Relaxed point defects in Cu2CdGeSeS3 (Cm)

Each is one defect in a periodic cell, named by the atoms that it adds and removes. Nearby atoms may have rearranged, and its site needn't be the most stable one. Unless it was free, the lattice is the bulk crystal's, which may come from another functional.

Cd in place of one S atom (Cd7Cu12Ge6S17Se6, charge +2), relaxed in r2SCAN:
48
Lattice="3.8936 -7.8618 -5.3063 3.9785 -7.8618 5.3197 -7.8722 -7.8618 -0.0134" pbc="T T T"
S -1.925 -13.524 -4.203
S 1.92 -9.633 -4.174
Cd -2.267 -15.745 -3.123
Cd 2.079 -11.799 -2.833
Ge 1.927 -7.869 -2.77
Ge -1.994 -11.821 -2.712
Se -0.094 -19.654 -1.309
Se 3.692 -15.696 -1.29
S -3.767 -11.827 -1.337
Se -0.092 -11.811 -1.293
S 4.12 -11.785 -1.317
Se -4.074 -7.852 -1.256
S 0.207 -7.862 -1.32
Se 3.785 -7.86 -1.261
Se -0.122 -3.904 -1.243
Cd -0.171 -15.729 -0.956
Cu 0.077 -21.723 0.032
Cu 3.954 -17.742 -0.05
Cu -3.982 -13.659 0
Cu 3.987 -13.664 -0.034
Cu -3.809 -9.957 -0.033
Cu 3.911 -9.947 0.001
Cu 0.097 -9.745 -0.036
Cu 0.06 -5.993 -0.026
Cu -3.822 -5.755 -0.042
Cu 0.036 -1.832 0.023
Cu -0.029 -18.013 0.398
Cu -0.031 -13.44 0.415
S -2.026 -17.51 1.149
S -2.022 -13.991 1.133
S 5.933 -13.959 1.139
S -5.822 -10.083 1.074
S -1.89 -9.627 1.091
S -1.91 -6.075 1.103
S 2.031 -17.876 1.212
S 2.044 -13.553 1.208
S 1.988 -9.987 1.186
S 1.962 -5.73 1.199
Cd -1.884 -19.715 2.543
Cd -1.824 -11.751 2.48
Ge -2.05 -7.854 2.507
Ge -1.955 -15.743 2.615
Cd 2.086 -15.716 2.603
Ge 2.008 -11.754 2.6
Cd 2.022 -7.861 2.606
Ge 1.976 -3.934 2.575
S -3.729 -15.713 3.994
S 0.223 -11.761 3.969

Cd in place of one S atom (Cd7Cu12Ge6S17Se6, charge -2), loosely relaxed in r2SCAN:
48
Lattice="3.8936 -7.8618 -5.3063 3.9785 -7.8618 5.3197 -7.8722 -7.8618 -0.0134" pbc="T T T"
Cd -2.041 -13.52 -4.643
S 1.938 -9.599 -4.113
Cd -2.009 -15.613 -3.098
Ge -2.168 -11.641 -2.809
Cd 1.908 -11.731 -2.66
Ge 1.953 -7.812 -2.72
S 0.056 -15.74 -1.439
S 4.124 -11.82 -1.352
Se -0.44 -3.928 -1.396
Se -0.093 -19.652 -1.3
Se 3.813 -15.848 -1.257
S -3.88 -11.694 -1.253
Se -4.095 -7.995 -1.274
S 0.18 -7.77 -1.331
Se 3.858 -7.763 -1.318
Se -0.271 -11.692 -1.247
Cu -0.425 -21.855 -0.363
Cu -3.374 -6.038 -0.259
Cu 4.137 -9.884 -0.158
Cu 0.033 -13.873 -0.112
Cu 4.029 -13.715 -0.096
Cu -0.015 -1.977 -0.051
Cu 0.041 -17.525 0.001
Cu -3.843 -13.586 -0.004
Cu 0.058 -9.638 -0.01
Cu 0.084 -5.882 -0.043
Cu -3.913 -9.981 0.2
Cu 3.86 -17.766 0.328
S 2.009 -13.498 0.937
S 2.138 -9.899 0.884
S 2.021 -5.73 1.146
S -1.93 -17.505 1.156
S -1.908 -13.908 1.157
S 5.874 -13.867 1.226
S -5.967 -10.084 1.176
S -1.92 -9.625 1.175
S -1.798 -6.062 1.278
S 1.856 -17.485 1.351
Ge 1.512 -11.638 2.309
Cd 1.972 -7.94 2.39
Ge -1.967 -15.71 2.529
Cd 2.053 -15.338 2.591
Cd -1.6 -11.769 2.579
Ge -1.976 -7.885 2.618
Ge 1.985 -3.976 2.56
Cd 5.84 -11.716 2.731
S -3.8 -15.857 3.864
S -0.365 -11.959 4.753

Cd in place of one S atom (Cd7Cu12Ge6S17Se6, charge -4), loosely relaxed in r2SCAN:
48
Lattice="3.8936 -7.8618 -5.3063 3.9785 -7.8618 5.3197 -7.8722 -7.8618 -0.0134" pbc="T T T"
S 1.868 -9.592 -4.103
S -1.961 -14.086 -4.006
Ge -2.151 -11.861 -3.121
Cd 1.979 -11.856 -2.778
Ge 1.857 -7.812 -2.736
Cd -5.849 -11.856 -2.484
Cd -1.683 -15.963 -2.219
Se 4.18 -15.671 -1.535
S 4.111 -11.788 -1.363
Se -0.229 -11.739 -1.441
S 0.048 -7.785 -1.394
Se -3.963 -7.913 -1.321
Se -0.143 -19.726 -1.245
S -3.728 -11.865 -1.227
Se 3.676 -7.882 -1.242
Se -0.058 -3.684 -1.002
Cd 0.463 -15.504 -0.811
Cu 3.98 -17.639 -0.151
Cu 3.981 -13.726 -0.148
Cu 0.044 -9.703 -0.144
Cu 0.091 -5.922 -0.11
Cu -0.449 -17.753 0.005
Cu -3.966 -13.715 0.007
Cu -3.857 -9.972 0.029
Cu 3.844 -9.993 0.006
Cu -3.956 -5.865 0.067
Cu 0.078 -21.764 0.159
Cu -0.4 -13.293 0.299
Cu 0.079 -1.698 0.285
S 1.765 -17.385 0.526
S 1.762 -13.805 0.598
S -1.864 -6.044 1.031
S 1.889 -10.155 1.131
S -1.862 -9.645 1.103
S 5.861 -13.867 1.21
S 1.947 -5.752 1.184
S -2.191 -17.583 1.336
S -5.791 -9.97 1.289
S -2.178 -13.874 1.395
Cd 2.068 -15.667 2.286
Cd 2.385 -8.035 2.315
Ge -1.822 -7.802 2.516
Ge 2.129 -12.088 2.616
Ge 1.999 -3.975 2.551
Ge -1.933 -15.752 2.664
Cd -1.739 -11.615 2.678
S -3.69 -15.726 4.059
S 0.237 -11.811 4.155

Cd in place of one S atom (Cd7Cu12Ge6S17Se6, charge +1, atomic moments summing to 0.7 μB), loosely relaxed in r2SCAN:
48
Lattice="3.8936 -7.8618 -5.3063 3.9785 -7.8618 5.3197 -7.8722 -7.8618 -0.0134" pbc="T T T"
S -1.929 -13.545 -4.209
S 1.922 -9.642 -4.165
Cd -2.199 -15.745 -3.01
Cd 2.089 -11.832 -2.857
Ge 1.911 -7.871 -2.773
Ge -1.979 -11.83 -2.734
S 0.173 -7.869 -1.355
Se -0.112 -19.633 -1.283
Se 3.745 -15.698 -1.302
S -3.744 -11.832 -1.345
Se -0.081 -11.825 -1.31
S 4.119 -11.781 -1.321
Se -4.072 -7.862 -1.252
Se 3.74 -7.86 -1.256
Se -0.129 -3.91 -1.254
Cd -0.2 -15.718 -0.993
Cu 3.963 -17.745 -0.053
Cu 0.117 -9.743 -0.057
Cu 0.074 -21.722 0.032
Cu -3.956 -13.658 -0.01
Cu 3.987 -13.666 -0.041
Cu -3.811 -9.969 -0.031
Cu 3.923 -9.946 -0.005
Cu 0.103 -6.011 -0.05
Cu -3.817 -5.766 -0.045
Cu 0.04 -1.846 0.033
Cu -0.068 -17.972 0.414
Cu -0.07 -13.45 0.418
S 5.928 -13.955 1.147
S -5.823 -10.069 1.084
S -1.864 -9.644 1.061
S -1.872 -6.074 1.059
S 2.018 -17.886 1.185
S -2.065 -17.52 1.222
S -2.055 -13.943 1.218
S 2.025 -13.542 1.183
S 1.992 -9.99 1.181
S 1.981 -5.717 1.191
Cd -1.837 -11.701 2.514
Ge -2.051 -7.854 2.498
Cd -1.875 -19.723 2.566
Ge -1.968 -15.731 2.634
Cd 2.055 -15.715 2.559
Ge 2.001 -11.753 2.591
Cd 2.039 -7.858 2.594
Ge 1.978 -3.928 2.573
S -3.735 -15.72 4.016
S 0.226 -11.768 3.975

Cd in place of one S atom (Cd7Cu12Ge6S17Se6, charge -1, atomic moments summing to 0.7 μB), loosely relaxed in r2SCAN:
48
Lattice="3.8936 -7.8618 -5.3063 3.9785 -7.8618 5.3197 -7.8722 -7.8618 -0.0134" pbc="T T T"
Cd -2.046 -13.504 -4.681
S 1.915 -9.604 -4.127
Cd -1.961 -15.637 -3.001
Ge -2.156 -11.696 -2.736
Cd 1.917 -11.731 -2.671
Ge 1.938 -7.815 -2.746
S 0.09 -15.731 -1.423
S 0.173 -7.765 -1.352
Se -0.419 -3.924 -1.385
Se -0.102 -19.617 -1.321
S 4.118 -11.805 -1.348
S -3.884 -11.706 -1.257
Se 3.855 -7.75 -1.338
Se 3.815 -15.863 -1.228
Se -0.261 -11.699 -1.226
Se -4.131 -7.972 -1.237
Cu -0.473 -21.818 -0.432
Cu 4.122 -9.859 -0.168
Cu -3.346 -6.032 -0.246
Cu 0.055 -13.876 -0.082
Cu 4.047 -13.709 -0.104
Cu 0.03 -17.529 0.003
Cu -3.851 -13.588 -0.003
Cu 0.069 -9.614 -0.023
Cu 0.096 -5.892 -0.047
Cu -0.029 -1.975 -0.043
Cu -3.905 -9.982 0.179
Cu 3.826 -17.806 0.332
S 2.136 -9.881 0.879
S 2.034 -13.511 0.96
S -1.908 -13.907 1.146
S -1.944 -17.491 1.152
S 5.892 -13.856 1.217
S -5.959 -10.052 1.15
S -1.913 -9.622 1.162
S 2.02 -5.715 1.156
S -1.779 -6.068 1.284
S 1.824 -17.592 1.376
Ge 1.551 -11.637 2.325
Cd 1.965 -7.933 2.412
Ge -1.98 -15.699 2.522
Cd 2.024 -15.387 2.59
Cd -1.639 -11.767 2.552
Ge -1.942 -7.891 2.62
Ge 1.968 -3.95 2.551
Cd 5.832 -11.708 2.705
S -3.788 -15.84 3.891
S -0.36 -11.978 4.692

Cd in place of one Se atom (Cd7Cu12Ge6S18Se5, charge +2), relaxed in r2SCAN:
48
Lattice="3.8936 -7.8618 -5.3063 3.9785 -7.8618 5.3197 -7.8722 -7.8618 -0.0134" pbc="T T T"
S -2.077 -13.569 -4.175
S 1.858 -9.625 -4.194
Cd -1.693 -15.722 -2.968
Ge -2.027 -11.785 -2.755
Cd 1.926 -11.776 -2.835
Ge 1.93 -7.856 -2.796
S -3.851 -11.81 -1.401
S 4.048 -11.769 -1.379
Se -0.176 -19.644 -1.275
S 0.176 -15.733 -1.33
Se 3.76 -15.695 -1.281
Se -0.194 -11.801 -1.269
Se -4.119 -7.886 -1.277
S 0.181 -7.869 -1.338
Se -0.183 -3.917 -1.278
Cd -3.927 -15.725 -0.998
Cu 3.893 -17.799 -0.074
Cu -0.031 -9.712 -0.056
Cu -0.024 -6.026 -0.064
Cu -0.036 -21.732 -0.005
Cu 0.033 -17.587 -0.01
Cu 0.058 -13.874 -0.023
Cu 3.881 -13.597 -0.046
Cu -3.964 -9.987 -0.009
Cu -3.963 -5.82 0.01
Cu -0.048 -1.859 0.007
Cu -3.865 -13.331 0.245
Cu 3.968 -10.242 0.251
S -1.977 -17.455 1.107
S -1.936 -13.969 1.124
S 5.845 -13.948 1.108
S -5.961 -10.021 1.126
S 1.917 -10.014 1.148
S -1.998 -9.636 1.122
S -1.984 -6.083 1.123
S 1.932 -5.717 1.137
S 1.958 -17.882 1.161
S 1.951 -13.579 1.182
Cd -1.91 -11.768 2.517
Cd 5.902 -11.814 2.477
Ge -1.96 -7.858 2.528
Ge -2.008 -15.717 2.596
Cd 2.05 -15.74 2.554
Ge 1.934 -11.812 2.583
Cd 2.027 -7.871 2.56
Ge 1.967 -3.927 2.567
S -3.768 -15.728 3.985
S 0.163 -11.829 3.977

Cd in place of one Se atom (Cd7Cu12Ge6S18Se5, charge -2), loosely relaxed in r2SCAN:
48
Lattice="3.8936 -7.8618 -5.3063 3.9785 -7.8618 5.3197 -7.8722 -7.8618 -0.0134" pbc="T T T"
S 1.83 -9.668 -4.296
S -2.017 -13.618 -4.135
Ge -2.018 -11.798 -2.819
Cd 1.993 -11.713 -2.795
Ge 1.883 -7.966 -2.722
Cd -2.048 -15.747 -2.56
S -0.109 -7.997 -1.505
S 0.222 -15.692 -1.367
S -3.778 -11.705 -1.386
Se -0.334 -19.629 -1.312
Se 3.806 -15.593 -1.273
Se -0.189 -11.799 -1.305
S 3.957 -11.552 -1.252
Se -4.081 -7.806 -1.264
Se -0.173 -3.935 -1.244
Cd 3.81 -7.896 -0.913
Cu 0.081 -6.136 -0.192
Cu 3.878 -17.748 -0.128
Cu -0.072 -17.568 -0.117
Cu 0.006 -21.654 0
Cu 0.061 -13.867 -0.041
Cu 3.948 -13.449 -0.011
Cu -3.93 -9.889 0.016
Cu -0.038 -9.729 -0.031
Cu 0.029 -1.844 0.037
Cu -3.627 -13.336 0.112
Cu -3.893 -5.789 0.079
Cu 3.974 -10.19 0.475
S 2.245 -6.416 0.516
S 1.915 -17.938 1.031
S 5.854 -13.976 1.124
S 1.966 -13.55 1.147
S -5.887 -9.876 1.145
S -1.863 -6.043 1.131
S 1.862 -10.029 1.24
S -1.978 -9.633 1.195
S -1.921 -17.478 1.257
S -1.819 -13.866 1.261
Ge 1.719 -4.083 2.336
Cd 1.887 -15.785 2.359
Cd 5.947 -11.905 2.536
Ge -1.929 -7.812 2.538
Ge -1.986 -15.669 2.64
Ge 1.916 -11.834 2.607
Cd 2.067 -7.812 2.553
Cd -2.024 -11.717 2.691
S -3.754 -15.685 4.015
S 0.154 -11.838 4.001

Cd in place of one Se atom (Cd7Cu12Ge6S18Se5, charge -4), loosely relaxed in r2SCAN:
48
Lattice="3.8936 -7.8618 -5.3063 3.9785 -7.8618 5.3197 -7.8722 -7.8618 -0.0134" pbc="T T T"
S 1.84 -9.665 -4.197
S -2.161 -13.648 -4.017
Ge -2.073 -11.785 -2.777
Cd 1.989 -11.725 -2.709
Ge 1.813 -7.91 -2.692
Cd 1.842 -4.082 -2.638
Cd -2.199 -15.653 -2.278
S -0.212 -7.88 -1.559
Se -0.395 -19.668 -1.367
Se 3.854 -15.783 -1.285
S 0.209 -15.747 -1.331
Se -0.23 -11.807 -1.274
S -3.809 -11.7 -1.331
S 3.98 -11.792 -1.214
Se -4.122 -7.852 -1.214
Se -0.28 -3.895 -1.205
Cd 3.538 -7.933 -0.773
Cu 0.006 -6.087 -0.159
Cu -0.029 -17.652 -0.109
Cu -0.012 -9.647 -0.146
Cu -0.046 -21.673 -0.016
Cu 3.905 -17.872 -0.016
Cu 0.076 -13.896 0.001
Cu 3.922 -13.69 0.001
Cu -3.514 -13.463 -0.013
Cu 0.023 -1.817 0.05
Cu -3.934 -9.91 0.109
Cu 4.245 -10.243 0.3
Cu -3.99 -5.945 0.287
S 2.138 -9.589 0.643
S 2.213 -6.072 0.572
S 1.904 -17.91 1.116
S 5.83 -13.963 1.16
S 1.964 -13.505 1.154
S -1.915 -9.697 1.204
S -5.905 -9.626 1.226
S -1.913 -6.099 1.22
S -1.813 -17.551 1.349
S -1.806 -13.888 1.311
Ge 1.649 -3.941 2.214
Cd 1.757 -15.669 2.314
Cd 2.023 -7.791 2.382
Ge 1.655 -11.528 2.554
Ge -1.931 -7.895 2.582
Ge -2.006 -15.7 2.66
Cd -1.982 -11.753 2.825
S -3.832 -15.687 3.96
S 0.016 -12.015 4.269

Cd in place of one Se atom (Cd7Cu12Ge6S18Se5, charge +1, atomic moments summing to 0.7 μB), relaxed in r2SCAN:
48
Lattice="3.8936 -7.8618 -5.3063 3.9785 -7.8618 5.3197 -7.8722 -7.8618 -0.0134" pbc="T T T"
S -2.07 -13.569 -4.181
S 1.846 -9.629 -4.218
Cd -1.758 -15.716 -2.884
Cd 1.92 -11.756 -2.855
Ge -2.036 -11.793 -2.76
Ge 1.939 -7.866 -2.763
S -3.842 -11.825 -1.381
S 4.036 -11.756 -1.391
S 0.116 -7.877 -1.355
Se -0.194 -19.637 -1.278
S 0.199 -15.731 -1.328
Se 3.768 -15.691 -1.288
Se -0.195 -11.801 -1.274
Se -4.108 -7.881 -1.281
Se -0.188 -3.923 -1.281
Cd -3.875 -15.724 -1.022
Cu 3.888 -17.794 -0.066
Cu -0.02 -6.036 -0.06
Cu -0.036 -21.726 -0.01
Cu 0.027 -17.581 -0.012
Cu 0.044 -13.874 -0.023
Cu 3.882 -13.587 -0.046
Cu -3.966 -9.982 -0.018
Cu -0.027 -9.712 -0.044
Cu -3.968 -5.816 -0.001
Cu -0.046 -1.86 -0.003
Cu -3.843 -13.366 0.25
Cu 3.997 -10.228 0.25
S 5.832 -13.955 1.09
S -5.956 -10.013 1.121
S 1.934 -10.009 1.128
S -2.003 -9.635 1.132
S -1.99 -6.079 1.124
S 1.942 -5.717 1.118
S 1.953 -17.89 1.151
S -1.947 -17.496 1.164
S -1.912 -13.95 1.179
S 1.948 -13.569 1.165
Cd 2.037 -15.736 2.528
Cd 5.914 -11.864 2.491
Cd -1.913 -11.753 2.54
Ge -1.958 -7.852 2.529
Cd 2.03 -7.867 2.547
Ge -2.003 -15.727 2.602
Ge 1.932 -11.804 2.569
Ge 1.949 -3.921 2.55
S -3.77 -15.725 3.982
S 0.167 -11.818 3.971

Cd in place of one Se atom (Cd7Cu12Ge6S18Se5, charge -1, atomic moments summing to 0.7 μB), relaxed in r2SCAN:
48
Lattice="3.8936 -7.8618 -5.3063 3.9785 -7.8618 5.3197 -7.8722 -7.8618 -0.0134" pbc="T T T"
S 1.831 -9.648 -4.313
S -2.036 -13.612 -4.127
Ge -2.016 -11.786 -2.806
Cd 1.957 -11.716 -2.839
Ge 1.915 -7.91 -2.81
Cd -2.026 -15.753 -2.618
S -0.003 -7.981 -1.488
S 0.2 -15.706 -1.368
S -3.792 -11.724 -1.389
Se -0.286 -19.617 -1.3
Se 3.775 -15.607 -1.292
Se -0.188 -11.793 -1.294
S 3.948 -11.551 -1.301
Se -0.169 -3.95 -1.25
Se -4.083 -7.829 -1.238
Cd 3.737 -7.871 -0.883
Cu 0.11 -6.125 -0.155
Cu 3.865 -17.749 -0.124
Cu -0.053 -17.564 -0.079
Cu 0.073 -13.874 -0.056
Cu 3.88 -13.445 -0.068
Cu 0.002 -21.655 -0.022
Cu -3.988 -9.933 0.045
Cu -0.027 -9.722 -0.018
Cu 0.013 -1.855 0.008
Cu -3.598 -13.321 0.138
Cu -3.908 -5.789 0.084
Cu 3.985 -10.187 0.434
S 2.258 -6.278 0.656
S 1.922 -17.918 1.059
S 5.821 -13.943 1.05
S -1.866 -6.05 1.117
S -1.926 -17.476 1.25
S 1.955 -13.572 1.162
S -5.948 -9.955 1.179
S 1.882 -10.045 1.231
S -1.995 -9.627 1.162
S -1.797 -13.888 1.257
Cd 1.933 -15.78 2.431
Ge 1.783 -4.096 2.425
Cd 5.938 -11.903 2.517
Ge -1.952 -7.818 2.518
Ge -1.974 -15.68 2.645
Ge 1.918 -11.848 2.612
Cd -1.991 -11.718 2.643
Cd 2.059 -7.859 2.575
S -3.745 -15.69 4.01
S 0.155 -11.835 4.005

Cd in place of one Ge atom (Cd7Cu12Ge5S18Se6, charge -2), relaxed in r2SCAN:
48
Lattice="3.8936 -7.8618 -5.3063 3.9785 -7.8618 5.3197 -7.8722 -7.8618 -0.0134" pbc="T T T"
S -2.01 -13.608 -4.188
S 1.955 -9.66 -4.098
Cd 2.025 -11.884 -2.828
Ge -2.001 -11.84 -2.767
Cd -1.892 -15.732 -2.715
Ge 1.909 -7.863 -2.75
S -3.79 -11.856 -1.382
S 0.137 -7.851 -1.364
Se -0.185 -19.649 -1.252
Se -0.131 -11.852 -1.31
S 4.082 -11.785 -1.318
Se -4.108 -7.866 -1.282
Se 3.751 -7.859 -1.263
Se -0.182 -3.863 -1.31
S -0.009 -15.744 -1.148
Se 3.872 -15.706 -1.138
Cu -3.95 -9.994 -0.054
Cu 0.033 -9.74 -0.091
Cu 0.042 -5.983 -0.071
Cu -3.945 -5.743 -0.071
Cu 0.015 -21.736 -0.002
Cu 3.989 -17.79 0.036
Cu -3.947 -13.667 0.003
Cu 3.951 -13.627 0.025
Cu 3.93 -9.939 0.005
Cu 0.021 -1.835 0.019
Cu -0.011 -17.622 0.087
Cu -0.039 -13.862 0.083
S -1.966 -9.802 0.972
S -1.964 -5.945 0.966
S -5.898 -10.011 1.141
S 1.942 -9.986 1.126
S 1.975 -17.914 1.158
S -2.033 -17.522 1.197
S -2.037 -13.938 1.219
S 5.921 -13.936 1.19
S 1.945 -13.543 1.156
S 1.94 -5.708 1.153
Cd -1.907 -19.667 2.541
Cd 2.02 -15.729 2.504
Ge 1.918 -11.755 2.549
Cd -1.936 -11.725 2.49
Cd -2.012 -7.874 2.541
Ge -1.997 -15.732 2.575
Cd 1.981 -7.864 2.588
Ge 1.947 -3.93 2.566
S 0.148 -11.736 3.944
S -3.755 -15.723 3.979

Cd in place of one Ge atom (Cd7Cu12Ge5S18Se6, charge -1, atomic moments summing to 0.9 μB), relaxed in r2SCAN:
48
Lattice="3.8936 -7.8618 -5.3063 3.9785 -7.8618 5.3197 -7.8722 -7.8618 -0.0134" pbc="T T T"
S -2.004 -13.609 -4.188
S 1.952 -9.658 -4.097
Cd 2.031 -11.874 -2.82
Ge -1.998 -11.846 -2.764
Cd -1.89 -15.738 -2.723
Ge 1.915 -7.864 -2.744
S -3.788 -11.866 -1.379
S 0.141 -7.845 -1.351
Se -0.181 -19.645 -1.256
Se -0.126 -11.849 -1.31
S 4.086 -11.789 -1.313
Se -4.106 -7.857 -1.281
Se 3.759 -7.865 -1.261
Se -0.177 -3.847 -1.304
S -0.001 -15.749 -1.154
Se 3.876 -15.703 -1.131
Cu -3.95 -9.987 -0.078
Cu 0.029 -9.74 -0.088
Cu 0.027 -5.941 -0.09
Cu -3.932 -5.724 -0.066
Cu 0.023 -21.727 -0.005
Cu 3.986 -17.785 0.032
Cu -3.968 -13.677 0.007
Cu 3.949 -13.629 0.032
Cu 3.917 -9.937 0.006
Cu 0.019 -1.821 0.024
Cu -0.032 -17.616 0.09
Cu -0.055 -13.867 0.062
S -1.972 -9.809 0.965
S -1.961 -5.94 0.969
S -5.893 -10.017 1.136
S 1.938 -9.993 1.136
S 1.969 -17.915 1.161
S -2.04 -17.527 1.196
S -2.042 -13.944 1.213
S 5.927 -13.943 1.188
S 1.937 -13.549 1.157
S 1.927 -5.716 1.164
Cd -1.898 -19.676 2.539
Cd 2.027 -15.733 2.513
Ge 1.919 -11.768 2.549
Cd -1.938 -11.735 2.481
Cd -1.997 -7.889 2.535
Ge -1.993 -15.733 2.576
Cd 1.99 -7.872 2.594
Ge 1.948 -3.93 2.567
S 0.142 -11.728 3.944
S -3.75 -15.719 3.981

Ge in place of one S atom (Cd6Cu12Ge7S17Se6, charge -2), loosely relaxed in r2SCAN:
48
Lattice="3.8936 -7.8618 -5.3063 3.9785 -7.8618 5.3197 -7.8722 -7.8618 -0.0134" pbc="T T T"
Ge -2.027 -13.554 -4.501
S 1.902 -9.653 -4.127
Cd -1.97 -15.502 -2.911
Ge -2.081 -11.876 -2.855
Cd 1.901 -11.816 -2.731
Ge 1.902 -7.881 -2.705
S 0.123 -15.795 -1.312
Se 3.784 -15.719 -1.279
Se -0.226 -11.766 -1.262
S 4.044 -11.794 -1.35
S -3.786 -11.704 -1.278
S 0.124 -7.884 -1.308
Se -4.116 -7.831 -1.29
Se -0.146 -3.963 -1.294
Se -0.206 -19.776 -1.191
Se 3.748 -7.829 -1.227
Cu -0.035 -13.883 -0.075
Cu -0.152 -21.921 0.001
Cu 3.947 -17.808 0.003
Cu 0.088 -17.664 0.023
Cu -3.891 -13.587 -0.011
Cu 3.885 -13.645 -0.013
Cu -3.955 -9.87 0.047
Cu 3.998 -9.939 -0.041
Cu -0.053 -9.736 0.025
Cu 0.082 -6.042 0.022
Cu -3.753 -5.738 0.022
Cu -0.023 -1.9 -0.003
S -1.95 -17.537 1.131
S 1.902 -13.542 1.132
S 1.977 -9.997 1.076
S 2.015 -17.767 1.225
S -1.971 -13.951 1.172
S 5.801 -13.973 1.195
S -5.959 -9.945 1.151
S -2.007 -9.681 1.225
S -1.881 -6.11 1.179
S 1.994 -5.654 1.168
Cd 1.989 -7.845 2.433
Ge -1.996 -15.759 2.547
Cd 2.02 -15.658 2.549
Ge 1.983 -11.74 2.514
Cd -1.817 -19.679 2.565
Ge -5.914 -11.704 2.552
Ge -2.013 -7.882 2.603
Cd -1.909 -11.846 2.67
S -3.823 -15.829 3.883
S 0.27 -11.791 3.974

Ge in place of one S atom (Cd6Cu12Ge7S17Se6, charge -1, atomic moments summing to 0.6 μB), loosely relaxed in r2SCAN:
48
Lattice="3.8936 -7.8618 -5.3063 3.9785 -7.8618 5.3197 -7.8722 -7.8618 -0.0134" pbc="T T T"
Ge -2.026 -13.604 -4.508
S 1.896 -9.63 -4.131
Cd -1.983 -15.538 -2.877
Ge -2.033 -11.873 -2.833
Cd 1.935 -11.786 -2.727
Ge 1.908 -7.869 -2.695
S 0.11 -15.774 -1.31
Se 3.759 -15.709 -1.274
S 4.054 -11.802 -1.324
S -3.769 -11.738 -1.301
Se -4.111 -7.908 -1.293
S 0.131 -7.852 -1.297
Se -0.154 -3.956 -1.28
Se -0.205 -19.706 -1.238
Se -0.199 -11.772 -1.25
Se 3.753 -7.846 -1.219
Cu -3.739 -5.806 -0.191
Cu -0.195 -21.879 -0.135
Cu 3.924 -17.794 0.025
Cu 0.065 -17.626 0.025
Cu -0.001 -13.887 -0.037
Cu -3.901 -13.602 -0.014
Cu 3.929 -13.65 0.011
Cu 3.987 -9.941 -0.016
Cu -0.033 -9.721 0.012
Cu -0.01 -1.918 0.04
Cu -3.955 -9.942 0.076
Cu 0.049 -6.012 0.052
S -1.958 -17.517 1.144
S 1.974 -10.003 1.102
S 1.986 -17.787 1.225
S -1.971 -13.945 1.165
S 5.853 -13.947 1.212
S 1.933 -13.539 1.154
S -5.946 -9.99 1.19
S -1.994 -9.647 1.201
S -1.952 -6.081 1.17
S 1.99 -5.681 1.175
Ge -1.998 -15.74 2.542
Cd 2.046 -15.666 2.547
Ge 1.987 -11.743 2.532
Cd 1.977 -7.858 2.475
Cd -1.838 -19.643 2.584
Cd -1.916 -11.818 2.601
Ge -2.031 -7.865 2.597
Ge 1.931 -3.892 2.573
S -3.803 -15.853 3.906
S 0.236 -11.746 3.949

Ge in place of one Se atom (Cd6Cu12Ge7S18Se5, charge -2), loosely relaxed in r2SCAN:
48
Lattice="3.8936 -7.8618 -5.3063 3.9785 -7.8618 5.3197 -7.8722 -7.8618 -0.0134" pbc="T T T"
S -2.048 -13.575 -4.17
S 1.885 -9.615 -4.157
Ge -2.038 -11.792 -2.795
Cd 1.989 -11.73 -2.79
Cd -2.187 -15.742 -2.612
Ge 2.064 -7.867 -2.6
S 0.145 -15.74 -1.404
S -3.776 -11.715 -1.355
S 0.084 -7.859 -1.372
Se -0.224 -19.643 -1.298
Se 3.843 -15.736 -1.33
S 4.036 -11.86 -1.296
Se -0.19 -11.791 -1.291
Se -4.119 -7.84 -1.291
Se -0.206 -3.92 -1.286
Ge 3.767 -7.856 -0.967
Cu -3.906 -13.595 -0.107
Cu 4 -9.968 -0.058
Cu -0.026 -21.739 -0.004
Cu 3.951 -17.8 -0.01
Cu 0 -17.562 -0.036
Cu -0.008 -13.913 -0.045
Cu 3.933 -13.715 0.042
Cu -3.9 -9.899 0.022
Cu 0.05 -9.693 -0.011
Cu 0.03 -6.017 -0.012
Cu -3.937 -5.822 0.038
Cu -0.018 -1.846 0.002
S 1.954 -17.873 1.114
S 1.919 -13.599 1.135
S 2.013 -10.066 1.1
S -5.906 -9.975 1.107
S 2 -5.641 1.091
S -1.945 -17.544 1.195
S 5.873 -13.971 1.173
S -1.966 -13.923 1.158
S -1.949 -9.647 1.163
S -1.957 -6.071 1.165
Cd 2.079 -7.85 2.359
Ge -1.999 -15.724 2.543
Cd 2.023 -15.739 2.52
Ge 1.875 -3.896 2.534
Cd 5.96 -11.871 2.561
Cd -1.925 -11.797 2.568
Ge 1.893 -11.807 2.558
Ge -1.959 -7.858 2.56
S -3.78 -15.72 3.936
S 0.15 -11.83 4.025

Ge in place of one Se atom (Cd6Cu12Ge7S18Se5, charge -1, atomic moments summing to 0.6 μB), loosely relaxed in r2SCAN:
48
Lattice="3.8936 -7.8618 -5.3063 3.9785 -7.8618 5.3197 -7.8722 -7.8618 -0.0134" pbc="T T T"
S -2.03 -13.588 -4.192
S 1.893 -9.62 -4.166
Ge -2.039 -11.821 -2.797
Cd 1.955 -11.754 -2.814
Cd -2.154 -15.748 -2.663
Ge 2.022 -7.875 -2.645
S 0.142 -15.728 -1.413
S -3.798 -11.817 -1.36
S 0.084 -7.866 -1.382
Se -0.219 -19.649 -1.288
Se 3.799 -15.713 -1.299
Se -0.198 -11.792 -1.289
S 4.036 -11.768 -1.331
Se -4.1 -7.861 -1.289
Se -0.199 -3.926 -1.284
Ge 3.796 -7.841 -1.011
Cu 0.021 -17.554 -0.061
Cu 0.012 -13.907 -0.052
Cu -0.018 -21.738 0
Cu 3.941 -17.795 0
Cu 3.938 -13.641 0.001
Cu -3.909 -9.956 -0.024
Cu 0.031 -9.698 -0.025
Cu 0.021 -6.034 -0.025
Cu -3.934 -5.805 -0.003
Cu -0.008 -1.853 0.001
Cu -3.899 -13.603 0.067
Cu 4.016 -9.974 0.066
S 1.944 -17.893 1.124
S 1.935 -13.579 1.131
S -5.896 -9.997 1.096
S 1.971 -10.047 1.135
S -1.965 -9.642 1.145
S -1.966 -6.073 1.142
S -1.919 -17.511 1.182
S 5.872 -13.971 1.161
S -1.93 -13.928 1.182
S 1.945 -5.666 1.151
Cd 2.023 -15.741 2.499
Cd 5.945 -11.858 2.533
Ge -1.971 -7.853 2.543
Cd 2.054 -7.858 2.45
Ge 1.902 -3.881 2.54
Ge -1.989 -15.721 2.572
Cd -1.927 -11.767 2.563
Ge 1.915 -11.814 2.557
S -3.77 -15.723 3.952
S 0.17 -11.805 3.993
